Relaxed crystal structures

Zn3Sb2P4 (R-3m), relaxed in r2SCAN+rVV10:
{"group": "R-3m", "cell": {"a": 3.952, "c": 46.342}, "sites": [["Zn", "3a", 0, 0, 0], ["Zn", "6c", 0, 0, 0.3897], ["Sb", "6c", 0, 0, 0.1389], ["P", "6c", 0, 0, 0.0478], ["P", "6c", 0, 0, 0.4447]]}

Zn3Sb2P4 (Pna21), relaxed in r2SCAN+rVV10:
{"group": "Pna2_1", "cell": {"a": 29.383, "b": 5.332, "c": 5.299}, "sites": [["P", "4a", -0.0004, 0.239, 0.92], ["Zn", "4a", 0.0445, 0.0822, 0.2452], ["Sb", "4a", 0.0508, 0.4259, 0.5889], ["Sb", "4a", 0.1239, 0.917, 0.096], ["Zn", "4a", 0.1305, 0.5751, 0.7524], ["P", "4a", 0.176, 0.7529, 0.437], ["P", "4a", 0.1744, 0.2445, 0.9112], ["P", "4a", 0.2143, 0.0697, 0.5959], ["Zn", "4a", 0.2183, 0.3961, 0.2669]]}

Zn3Sb2P4 (P-1), relaxed in r2SCAN+rVV10:
{"group": "P-1", "cell": {"a": 7.618, "b": 7.618, "c": 28.569, "alpha": 86.18, "beta": 93.82, "gamma": 90.15}, "sites": [["P", "2i", 0.7568, 0.1121, 0.0254], ["P", "2i", 0.7583, 0.6257, 0.029], ["Zn", "2i", 0.2551, 0.1273, 0.0217], ["Zn", "2i", 0.2609, 0.6118, 0.0184], ["P", "2i", 0.008, 0.1035, 0.0695], ["P", "2i", 0.0151, 0.6072, 0.0696], ["P", "2i", 0.5276, 0.1185, 0.069], ["P", "2i", 0.526, 0.5968, 0.0703], ["Zn", "2i", 0.6133, 0.3441, 0.1178], ["Zn", "2i", 0.1012, 0.845, 0.1137], ["Sb", "2i", 0.9592, 0.342, 0.1236], ["Sb", "2i", 0.4597, 0.8462, 0.1211], ["Sb", "2i", 0.4764, 0.328, 0.199], ["Sb", "2i", 0.9768, 0.8295, 0.1979], ["Zn", "2i", 0.1375, 0.3264, 0.2053], ["Zn", "2i", 0.6352, 0.8286, 0.2036], ["P", "2i", 0.0628, 0.0737, 0.2507], ["P", "2i", 0.0727, 0.5647, 0.2493], ["P", "2i", 0.5763, 0.0638, 0.2498], ["P", "2i", 0.5657, 0.5753, 0.2502], ["Zn", "2i", 0.8279, 0.1355, 0.2967], ["Zn", "2i", 0.3271, 0.6371, 0.2944], ["Sb", "2i", 0.8288, 0.4776, 0.302], ["Sb", "2i", 0.3288, 0.9755, 0.3011], ["Sb", "2i", 0.8461, 0.9598, 0.3791], ["Sb", "2i", 0.3421, 0.4589, 0.3762], ["Zn", "2i", 0.845, 0.6013, 0.3862], ["Zn", "2i", 0.3442, 0.113, 0.3823], ["P", "2i", 0.1185, 0.0276, 0.4311], ["P", "2i", 0.5968, 0.0259, 0.4298], ["P", "2i", 0.1036, 0.5081, 0.4304], ["P", "2i", 0.6071, 0.5152, 0.4303], ["P", "2i", 0.1122, 0.2571, 0.4745], ["P", "2i", 0.6257, 0.2586, 0.471], ["Zn", "2i", 0.1273, 0.7548, 0.4783], ["Zn", "2i", 0.6118, 0.7606, 0.4816]]}

Zn3Sb2P4 (P-1), no spin, relaxed in r2SCAN+rVV10:
{"group": "P-1", "cell": {"a": 7.689, "b": 7.689, "c": 28.404, "alpha": 86.05, "beta": 93.8, "gamma": 90.02}, "sites": [["P", "2i", 0.7567, 0.1223, 0.0219], ["P", "2i", 0.7539, 0.6159, 0.0234], ["Zn", "2i", 0.2548, 0.1212, 0.0231], ["Zn", "2i", 0.2573, 0.6168, 0.0251], ["P", "2i", -0.0005, 0.1053, 0.0687], ["P", "2i", -0.0012, 0.6096, 0.0697], ["P", "2i", 0.5347, 0.1167, 0.0683], ["P", "2i", 0.5348, 0.5987, 0.0705], ["Zn", "2i", 0.6121, 0.3427, 0.1179], ["Zn", "2i", 0.9441, 0.8476, 0.1136], ["Sb", "2i", 0.9549, 0.3418, 0.1243], ["Sb", "2i", 0.6087, 0.8473, 0.1209], ["Sb", "2i", 0.476, 0.3232, 0.2014], ["Sb", "2i", 0.1231, 0.8274, 0.1939], ["Zn", "2i", 0.1334, 0.321, 0.2083], ["Zn", "2i", 0.4674, 0.8278, 0.2006], ["P", "2i", 0.0675, 0.0573, 0.2501], ["P", "2i", 0.0774, 0.5662, 0.2503], ["P", "2i", 0.5586, 0.048, 0.2499], ["P", "2i", 0.5476, 0.5782, 0.2495], ["Zn", "2i", 0.8246, 0.9701, 0.2918], ["Zn", "2i", 0.3241, 0.6325, 0.2991], ["Sb", "2i", 0.825, 0.624, 0.2985], ["Sb", "2i", 0.3257, 0.9732, 0.3062], ["Sb", "2i", 0.8452, 0.1066, 0.376], ["Sb", "2i", 0.3466, 0.4512, 0.3788], ["Zn", "2i", 0.8462, 0.4465, 0.3822], ["Zn", "2i", 0.3467, 0.1125, 0.3864], ["P", "2i", 0.1109, 0.0359, 0.4311], ["P", "2i", 0.6052, 0.0348, 0.4307], ["P", "2i", 0.1003, 0.5001, 0.43], ["P", "2i", 0.6167, 0.4997, 0.431], ["P", "2i", 0.117, 0.258, 0.4772], ["P", "2i", 0.622, 0.2546, 0.4775], ["Zn", "2i", 0.118, 0.7548, 0.4753], ["Zn", "2i", 0.6202, 0.7566, 0.4766]]}

Zn3Sb2P4 (Pna21), relaxed in r2SCAN+rVV10:
{"group": "Pna2_1", "cell": {"a": 9.621, "b": 16.273, "c": 5.216}, "sites": [["Sb", "4a", 0.1726, 0.4659, 0.596], ["Sb", "4a", -0.019, 0.4032, 0.9348], ["P", "4a", 0.1151, 0.1455, 0.6239], ["P", "4a", -0.0064, 0.0889, 0.9513], ["P", "4a", -0.1363, 0.1892, 0.0966], ["P", "4a", -0.0108, 0.2401, 0.4262], ["Zn", "4a", 0.1197, 0.0375, 0.3135], ["Zn", "4a", 0.147, 0.3439, 0.2755], ["Zn", "4a", 0.1709, 0.7128, 0.2459]]}

ZnSb2 (Pna21), no spin, relaxed in r2SCAN+rVV10:
{"group": "Pna2_1", "cell": {"a": 10.491, "b": 5.921, "c": 5.921}, "sites": [["Zn", "4a", 0.144, 0.0972, 0.26], ["Sb", "4a", 0.154, 0.4111, 0.5777], ["Sb", "4a", -0.0014, 0.2322, 0.926]]}

Zn3Sb2P4 (P21), relaxed in r2SCAN+rVV10:
{"group": "P2_1", "cell": {"a": 7.231, "b": 7.186, "c": 31.82, "beta": 90}, "sites": [["Zn", "2a", 0.0085, 0.8489, 0.0294], ["Zn", "2a", 0.5088, 0.3487, 0.0294], ["P", "2a", 0.0079, 0.182, 0.0337], ["P", "2a", 0.5084, 0.6817, 0.0337], ["P", "2a", 0.2537, 0.2587, 0.0721], ["P", "2a", 0.7643, 0.2488, 0.0711], ["P", "2a", 0.2645, 0.7491, 0.0707], ["P", "2a", 0.7538, 0.758, 0.0722], ["P", "2a", 0.1878, 0.5034, 0.1094], ["P", "2a", 0.6873, 0.0025, 0.1096], ["Zn", "2a", 0.8559, 0.5033, 0.1141], ["Zn", "2a", 0.3555, 0.0037, 0.1137], ["Zn", "2a", 0.8554, -0.0162, 0.1725], ["Zn", "2a", 0.3568, 0.4859, 0.1721], ["P", "2a", 0.1873, -0.0133, 0.1764], ["P", "2a", 0.6884, 0.4838, 0.1772], ["P", "2a", 0.2549, 0.2315, 0.2136], ["P", "2a", 0.7676, 0.2377, 0.2156], ["P", "2a", 0.2645, 0.7411, 0.2148], ["P", "2a", 0.7502, 0.7293, 0.2146], ["P", "2a", 0.0106, 0.3086, 0.2529], ["P", "2a", 0.5062, 0.808, 0.2533], ["Zn", "2a", 0.0038, 0.6377, 0.2554], ["Zn", "2a", 0.5142, 0.1379, 0.256], ["Zn", "2a", 0.0829, 0.172, 0.3183], ["Zn", "2a", 0.4179, 0.6711, 0.318], ["Sb", "2a", 0.0835, 0.8117, 0.3244], ["Sb", "2a", 0.4188, 0.3109, 0.3244], ["Sb", "2a", 0.9244, 0.3058, 0.3875], ["Sb", "2a", 0.5763, 0.8051, 0.3874], ["Sb", "2a", 0.9452, 0.6991, 0.4023], ["Sb", "2a", 0.5558, 0.1984, 0.4022], ["Sb", "2a", 0.0651, 0.1913, 0.4653], ["Sb", "2a", 0.4351, 0.6914, 0.4653], ["Zn", "2a", 0.1115, 0.835, 0.4709], ["Zn", "2a", 0.3887, 0.3351, 0.4708]]}

Zn3Sb2P4 (I212121), relaxed in r2SCAN+rVV10:
{"group": "I2_12_12_1", "cell": {"a": 22.923, "b": 7.613, "c": 4.341}, "sites": [["Sb", "4a", 0.6718, 0, 0.25], ["Sb", "4b", 0.25, 0.2538, 0], ["P", "4a", 0.0154, 0, 0.25], ["P", "4a", 0.3656, 0, 0.25], ["P", "8d", 0.0755, 0.1767, -0.0001], ["Zn", "4c", 0, 0.25, 0.6189], ["Zn", "8d", 0.1547, 0.2306, 0.3688]]}

Zn3Sb2P4 (Pc), relaxed in r2SCAN+rVV10:
{"group": "Pc", "cell": {"a": 6.861, "b": 33.733, "c": 7.072, "beta": 89.54}, "sites": [["Zn", "2a", 0, 0.0285, 0.83], ["Zn", "2a", 0.5025, 0.0256, 0.3417], ["P", "2a", 0.0022, 0.0311, 0.1648], ["P", "2a", 0.4976, 0.0341, 0.6756], ["P", "2a", 0.2511, 0.0669, 0.2368], ["P", "2a", 0.751, 0.0681, 0.2373], ["P", "2a", 0.2481, 0.0721, 0.7453], ["P", "2a", 0.7485, 0.0707, 0.728], ["P", "2a", 0.3173, 0.1063, -0.0049], ["P", "2a", 0.815, 0.1065, 0.4757], ["Zn", "2a", 0.6616, 0.1103, -0.0173], ["Zn", "2a", 0.1597, 0.1105, 0.4869], ["Zn", "2a", 0.1502, 0.1646, 0.0964], ["Zn", "2a", 0.6492, 0.1643, 0.3623], ["P", "2a", 0.8124, 0.1691, 0.0649], ["P", "2a", 0.3108, 0.1689, 0.3936], ["Sb", "2a", 0.3104, 0.2283, 0.9229], ["Sb", "2a", 0.8098, 0.2282, 0.5354], ["Sb", "2a", 0.7261, 0.235, 0.9313], ["Sb", "2a", 0.2257, 0.2348, 0.5276], ["P", "2a", 0.2316, 0.2954, 0.0572], ["P", "2a", 0.7312, 0.2953, 0.4026], ["Zn", "2a", 0.8883, 0.2997, 0.1049], ["Zn", "2a", 0.3885, 0.2995, 0.3533], ["Zn", "2a", 0.8873, 0.3417, 0.604], ["Zn", "2a", 0.3877, 0.3418, 0.8543], ["P", "2a", 0.2316, 0.3456, 0.5571], ["P", "2a", 0.7312, 0.3457, 0.9028], ["Sb", "2a", 0.3069, 0.4131, 0.4286], ["Sb", "2a", 0.8073, 0.4132, 0.0298], ["Sb", "2a", 0.7256, 0.4075, 0.429], ["Sb", "2a", 0.226, 0.4076, 0.0297], ["P", "2a", 0.802, 0.4751, 0.5568], ["P", "2a", 0.3016, 0.4751, 0.9004], ["Zn", "2a", 0.1452, 0.4787, 0.6038], ["Zn", "2a", 0.6455, 0.4788, 0.8551]]}

Zn3Sb2P4 (P21), relaxed in r2SCAN+rVV10:
{"group": "P2_1", "cell": {"a": 7.494, "b": 7.302, "c": 30.802, "beta": 97.03}, "sites": [["P", "2a", 0.0196, 0.41, 0.0347], ["P", "2a", 0.52, 0.057, 0.0345], ["Zn", "2a", 0.0143, 0.081, 0.03], ["Zn", "2a", 0.5139, 0.3853, 0.0298], ["P", "2a", 0.2821, 0.4646, 0.0741], ["P", "2a", 0.2939, 0.0007, 0.0724], ["P", "2a", 0.7924, 0.4658, 0.0723], ["P", "2a", 0.7815, 0.002, 0.0741], ["P", "2a", 0.3099, 0.229, 0.1187], ["P", "2a", 0.8089, 0.2378, 0.1187], ["Zn", "2a", 0.3112, 0.7374, 0.1166], ["Zn", "2a", 0.8075, 0.7292, 0.1166], ["Zn", "2a", 0.0814, 0.2306, 0.1629], ["Zn", "2a", 0.5817, 0.2364, 0.1635], ["P", "2a", 0.0813, 0.7382, 0.1608], ["P", "2a", 0.5822, 0.7284, 0.1623], ["P", "2a", 0.1074, 0.5021, 0.2051], ["P", "2a", 0.0991, 0.967, 0.2067], ["P", "2a", 0.5997, 0.4977, 0.2083], ["P", "2a", 0.6085, 0.9667, 0.2067], ["P", "2a", 0.8732, 0.9183, 0.246], ["P", "2a", 0.3708, 0.5488, 0.2459], ["Zn", "2a", 0.874, 0.5932, 0.2492], ["Zn", "2a", 0.3784, 0.874, 0.2491], ["Zn", "2a", -0.0389, 0.0816, 0.312], ["Zn", "2a", 0.3507, 0.386, 0.312], ["Sb", "2a", 1.0045, 0.4397, 0.3207], ["Sb", "2a", 0.3172, 0.0278, 0.3205], ["Sb", "2a", 0.8437, 0.9592, 0.3849], ["Sb", "2a", 0.5409, 0.5097, 0.3848], ["Sb", "2a", 0.9203, 0.5784, 0.3995], ["Sb", "2a", 0.479, 0.8906, 0.3996], ["Sb", "2a", 0.0041, 0.1008, 0.4645], ["Sb", "2a", 0.4603, 0.3681, 0.4643], ["Zn", "2a", 0.1238, 0.4484, 0.4697], ["Zn", "2a", 0.346, 0.0205, 0.4698]]}

ZnSbP (Pna21), no spin, relaxed in r2SCAN+rVV10:
{"group": "Pna2_1", "cell": {"a": 10.048, "b": 5.466, "c": 5.453}, "sites": [["Zn", "4a", 0.1257, 0.0824, 0.245], ["Sb", "4a", 0.1445, 0.4208, 0.5834], ["P", "4a", -0.0013, 0.2414, 0.9189]]}

Zn3Sb2P4 (P21/c), relaxed in r2SCAN+rVV10:
{"group": "P2_1/c", "cell": {"a": 9.4, "b": 7.492, "c": 23.941, "beta": 102.23}, "sites": [["Sb", "4e", 0.1215, 0.4247, 0.0935], ["Sb", "4e", 0.1167, 0.0718, 0.2612], ["Sb", "4e", 0.1135, 0.4251, 0.4257], ["Zn", "4e", 0.144, 0.0753, 0.0948], ["Zn", "4e", 0.1384, 0.4191, 0.2624], ["Zn", "4e", 0.1362, 0.0773, 0.4274], ["P", "4e", 0.2766, 0.4827, 0.0202], ["P", "4e", 0.2776, 0.0147, 0.0229], ["P", "4e", 0.2792, 0.479, 0.1929], ["P", "4e", 0.2756, 0.0109, 0.1895], ["P", "4e", 0.2654, 0.5063, 0.354], ["P", "4e", 0.2696, -0.007, 0.3582], ["P", "4e", 0.4245, 0.2505, 0.0366], ["P", "4e", 0.425, 0.2439, 0.2004], ["Sb", "4e", 0.4395, 0.2522, 0.3702], ["Zn", "4e", 0.4167, 0.749, 0.0261], ["Zn", "4e", 0.4176, 0.7476, 0.21], ["Zn", "4e", 0.432, 0.7473, 0.3697]]}

Zn3Sb2P4 (P2), relaxed in r2SCAN+rVV10:
{"group": "P2", "cell": {"a": 7.191, "b": 7.208, "c": 16.411, "beta": 102.34}, "sites": [["Zn", "2e", 0.7675, 0.855, 0.0578], ["Zn", "2e", 0.2695, 0.3559, 0.058], ["P", "2e", 0.7744, 0.1875, 0.0664], ["P", "2e", 0.2726, 0.6879, 0.0675], ["P", "2e", 0.055, 0.2557, 0.1401], ["P", "2e", 0.0633, 0.7682, 0.1436], ["P", "2e", 0.5663, 0.2632, 0.1427], ["P", "2e", 0.5542, 0.7491, 0.1417], ["P", "2e", 0.1701, 0.0113, 0.2181], ["P", "2e", 0.67, 0.5051, 0.2192], ["Zn", "2e", 0.5015, 0.0023, 0.223], ["Zn", "2e", 0.0021, 0.5156, 0.2241], ["Zn", "2e", 0.0961, 0.0881, 0.3476], ["Zn", "2e", 0.5949, 0.4116, 0.347], ["Sb", "2e", 0.7427, 0.0762, 0.3606], ["Sb", "2e", 0.2418, 0.4249, 0.3603], ["Sb", "2e", 0.2966, 0.935, 0.4854], ["Sb", "2e", 0.7965, 0.5648, 0.4854]]}

Zn3Sb2P4 (P21/c), relaxed in r2SCAN+rVV10:
{"group": "P2_1/c", "cell": {"a": 13.47, "b": 7.603, "c": 18.527, "beta": 119.97}, "sites": [["Zn", "4e", 0.008, 0.0814, 0.1863], ["Zn", "4e", 0.0916, 0.2202, 0.0163], ["Zn", "4e", 0.2479, 0.7095, 0.1546], ["Zn", "4e", 0.3351, 0.576, 0.9706], ["Zn", "4e", 0.3615, 0.1157, 0.8639], ["Zn", "4e", 0.4335, 0.2419, 0.1769], ["Sb", "4e", 0.038, 0.0833, 0.7132], ["Sb", "4e", 0.131, 0.0142, 0.446], ["Sb", "4e", 0.2172, 0.5196, 0.728], ["Sb", "4e", 0.3183, 0.575, 0.4651], ["P", "4e", 0.0998, 0.747, 0.0165], ["P", "4e", 0.1241, 0.5278, 0.454], ["P", "4e", 0.2297, 0.0386, 0.7228], ["P", "4e", 0.2434, 0.2386, 0.1537], ["P", "4e", 0.3685, 0.0706, 0.3733], ["P", "4e", 0.4337, 0.7338, 0.1772], ["P", "4e", 0.4586, 0.5282, 0.6183], ["P", "4e", 0.463, 0.5091, 0.114]]}

Zn3Sb2P4 (P21/c), no spin, relaxed in r2SCAN+rVV10:
{"group": "P2_1/c", "cell": {"a": 13.552, "b": 7.523, "c": 18.759, "beta": 120.44}, "sites": [["Zn", "4e", 0.0218, 0.0703, 0.1875], ["Zn", "4e", 0.0928, 0.2225, 0.0199], ["Zn", "4e", 0.2396, 0.7466, 0.1571], ["Zn", "4e", 0.3281, 0.5904, 0.9774], ["Zn", "4e", 0.362, 0.0824, 0.8599], ["Zn", "4e", 0.4263, 0.2503, 0.18], ["Sb", "4e", 0.0321, 0.0861, 0.7127], ["Sb", "4e", 0.1276, 0.0091, 0.4485], ["P", "4e", 0.2112, 0.492, 0.7175], ["Sb", "4e", 0.3163, 0.5656, 0.4679], ["P", "4e", 0.0984, 0.7583, 0.0158], ["P", "4e", 0.1201, 0.5176, 0.4518], ["P", "4e", 0.2212, 0.0188, 0.7219], ["P", "4e", 0.2383, 0.2439, 0.1587], ["Sb", "4e", 0.3581, 0.0704, 0.3678], ["P", "4e", 0.4278, 0.7504, 0.179], ["P", "4e", 0.4554, 0.513, 0.6202], ["P", "4e", 0.4491, 0.515, 0.1175]]}

Zn3Sb2P4 (P21/c), no spin, relaxed in r2SCAN+rVV10:
{"group": "P2_1/c", "cell": {"a": 13.515, "b": 7.581, "c": 18.522, "beta": 120.26}, "sites": [["Zn", "4e", 0.0324, 0.0714, 0.1929], ["Zn", "4e", 0.0756, 0.2212, 0.0018], ["Zn", "4e", 0.2475, 0.743, 0.1638], ["Zn", "4e", 0.3366, 0.5774, 0.9689], ["Zn", "4e", 0.3595, 0.1174, 0.8652], ["Zn", "4e", 0.4498, 0.2443, 0.1782], ["Sb", "4e", 0.0331, 0.0894, 0.7151], ["Sb", "4e", 0.1325, 0.0067, 0.4469], ["P", "4e", 0.226, 0.5066, 0.7331], ["Sb", "4e", 0.3162, 0.5719, 0.4647], ["P", "4e", 0.1072, 0.7554, 0.0209], ["P", "4e", 0.1172, 0.5276, 0.4481], ["P", "4e", 0.2238, 0.0058, 0.7316], ["Sb", "4e", 0.243, 0.2449, 0.1518], ["P", "4e", 0.3576, 0.0675, 0.3638], ["P", "4e", 0.4302, 0.7348, 0.1759], ["P", "4e", 0.4609, 0.5311, 0.6184], ["P", "4e", 0.4685, 0.5112, 0.1151]]}
